Relaxed crystal structures

CsK5O2I2 (Cmmm), relaxed in r2SCAN:
{"group": "Cmmm", "cell": {"a": 10.688, "b": 11.101, "c": 5.333}, "sites": [["Cs", "2a", 0, 0, 0], ["K", "2b", 0.5, 0, 0], ["K", "4e", 0.25, 0.25, 0], ["K", "4j", 0, 0.2601, 0.5], ["O", "4i", 0, 0.2608, 0], ["I", "4h", 0.2601, 0, 0.5]]}

K5AuO2I2 (I4/mmm), relaxed in r2SCAN:
{"group": "I4/mmm", "cell": {"a": 7.818, "c": 9.05}, "sites": [["Au", "2a", 0, 0, 0], ["K", "2b", 0, 0, 0.5], ["K", "8f", 0.25, 0.25, 0.25], ["O", "4e", 0, 0, 0.2262], ["I", "4c", 0, 0.5, 0]]}

K5BeO3I (Ima2), relaxed in r2SCAN:
{"group": "Ima2", "cell": {"a": 20.189, "b": 6.962, "c": 7.214}, "sites": [["I", "4a", 0, 0, 0], ["K", "4b", 0.25, 0.8744, 1.0857], ["K", "8c", 0.3878, 0.7251, 0.2262], ["K", "8c", 0.3428, 0.2442, 0.7398], ["Be", "4b", 0.25, 0.4615, 0.9724], ["O", "4b", 0.25, 0.2359, -0.0112], ["O", "8c", 0.318, 0.5734, 0.9559]]}

K5AgO2I2 (Pbam), relaxed in r2SCAN:
{"group": "Pbam", "cell": {"a": 7.203, "b": 14.126, "c": 5.486}, "sites": [["Ag", "2a", 0, 0, 0], ["K", "2c", 0, 0.5, 0], ["K", "4g", 0.4105, 0.259, 0], ["K", "4h", 0.1747, 0.1032, 0.5], ["O", "4g", 0.1847, 0.1103, 0], ["I", "4h", 0.6624, 0.1432, 0.5]]}

K2AuOI (Pmma), relaxed in r2SCAN:
{"group": "Pmma", "cell": {"a": 6.759, "b": 5.735, "c": 6.858}, "sites": [["Au", "2a", 0, 0, 0], ["O", "2e", 0.25, 0, 0.1679], ["K", "2c", 0, 0, 0.5], ["K", "2f", 0.25, 0.5, 0.1602], ["I", "2f", 0.25, 0.5, 0.6682]]}

K7Au2O3I3 (Amm2), relaxed in r2SCAN:
{"group": "Amm2", "cell": {"a": 5.586, "b": 21.049, "c": 7.04}, "sites": [["O", "2a", 0, 0, 0], ["O", "4d", 0, 0.1549, 0.3461], ["Au", "4d", 0, 0.0786, 0.1753], ["K", "4d", 0, 0.0845, 0.679], ["K", "4d", 0, 0.2575, 0.5685], ["K", "2b", 0.5, 0, 0.0218], ["K", "4e", 0.5, 0.1505, 0.3294], ["I", "2b", 0.5, 0, 0.5287], ["I", "4e", 0.5, 0.1814, 0.8239]]}

K2AuOI (Imma), relaxed in PBE:
{"group": "Imma", "cell": {"a": 12.287, "b": 6.822, "c": 6.652}, "sites": [["Au", "4a", 0, 0, 0], ["K", "4b", 0, 0, 0.5], ["O", "4e", 0, 0.25, 0.1805], ["K", "4c", 0.25, 0.25, 0.25], ["I", "4d", 0.25, 0.25, 0.75]]}

K5LiO2I2 (Pbam), relaxed in PBE:
{"group": "Pbam", "cell": {"a": 7.225, "b": 14.176, "c": 5.501}, "sites": [["Li", "2a", 0, 0, 0], ["K", "2c", 0, 0.5, 0], ["K", "4g", 0.414, 0.2597, 0], ["K", "4h", 0.1768, 0.1034, 0.5], ["O", "4g", 0.1638, 0.0993, 0], ["I", "4h", 0.6677, 0.142, 0.5]]}

K5CuO2I2 (Pbam), relaxed in r2SCAN:
{"group": "Pbam", "cell": {"a": 7.131, "b": 13.81, "c": 5.518}, "sites": [["Cu", "2a", 0, 0, 0], ["K", "2c", 0, 0.5, 0], ["K", "4g", 0.3897, 0.2608, 0], ["K", "4h", 0.1589, 0.0978, 0.5], ["O", "4g", 0.1609, 0.1016, 0], ["I", "4h", 0.6429, 0.1465, 0.5]]}
